KGaSe2 (I4/mcm)

KGaSe2 was derived from KGaPo2 (I4/mcm; itself a constructed crystal) by replacing Po by Se.

How was it computed?
The geometry is from HSE06 (our DFT code, 600 eV cutoff) under symmetry constraints. Single-point runs followed with MS-PBEl (VASP). Values from r2SCAN (our DFT code) and the machine-learned potential PET-MAD-S 1.6 follow a separate relaxation.

Computing times, on virtual CPUs of a shared Intel Xeon server
Method | k-points | One run
HSE06 (our DFT code) | 3×3×3 | 2.2 min on 2 CPUs
r2SCAN (our DFT code) | 5×5×5 | 2.1 min on 1 CPU
MS-PBEl (VASP) | 5×5×5 | not given
HISS (our DFT code) | 3×3×3 | 2.2 min on 2 CPUs
HSE06+BSE (VASP) | 5×5×5 | not given
PET-MAD-S 1.6 | n/a | under 1 s on 1 CPU
One run is the wall time to compute the 8-atom cell from scratch, at fixed geometry with those k-points, plus any analysis of its bands, orbitals and charges, which differs between methods. Semilocal runs correct the energies, forces and stresses of HSE06 (our DFT code) and HISS (our DFT code) for a coarse k-mesh, and a single run's time leaves them out. The time of a method with +BSE in its name includes its semilocal bands and screening, but not the run whose gap it borrows.

MS-PBEl is a meta-GGA “made simple”, meant for molecules on metals. MS-PBEl typically makes a semiconductor's gap 0.7 eV too narrow. The HSE06 k-mesh is coarse, which can put its gap about 0.05 eV off.

Where are the atoms?
data_KGaSe2
_symmetry_space_group_name_H-M 'I4/mcm'
_symmetry_Int_Tables_number 140
_cell_length_a 8.108
_cell_length_b 8.108
_cell_length_c 6.534
_cell_angle_alpha 90
_cell_angle_beta 90
_cell_angle_gamma 90
loop_
_atom_site_label
_atom_site_fract_x
_atom_site_fract_y
_atom_site_fract_z
K1 0 0 0.25
Ga1 0 0.5 0.25
Se1 0.3418 0.1582 0

Ga has 4 Se at 2.44 Å.

What does the calculation predict?
Band gap (eV): HSE06 gives 3.05, r2SCAN gives 2.46, MS-PBEl gives 2.45
Formation energy (eV/atom): HSE06 gives −1.060, r2SCAN gives −1.111, PET-MAD-S 1.6 gives −1.123
Volume per atom (Å³): HSE06 gives 26.84, r2SCAN gives 26.36, PET-MAD-S 1.6 gives 26.31
Bulk modulus (GPa): PET-MAD-S 1.6 gives 26
Harmonic-mean electron mass (m_e): r2SCAN gives 0.421, MS-PBEl gives 0.442
Harmonic-mean hole mass (m_e): r2SCAN gives 0.78, MS-PBEl gives 0.83
Shear modulus (GPa): PET-MAD-S 1.6 gives 18
Debye temperature from elasticity (K): PET-MAD-S 1.6 gives 231
Highest TO phonon at Γ (cm⁻¹): HSE06 gives 278, r2SCAN gives 276, PET-MAD-S 1.6 gives 275

In HSE06 the gap is indirect. Excitons were added by the Bethe-Salpeter equation (HSE06+BSE, in VASP), on r2SCAN bands moved rigidly to the gap of HSE06. The equation's k-mesh and limited bands can put its refractive index 5% off, or 10% near the absorption edge. HSE06's gap is often 1 to 3 eV too narrow in a wide-gap crystal, and about 1 eV in a thin film, which puts the excitons too low by as much, and an index up to 15% too high. In HSE06+BSE, the mean refractive index at 589 nm is 2.57.

What is known of its stability?
At 0 K, HSE06 finds no imaginary vibration at the zone centre.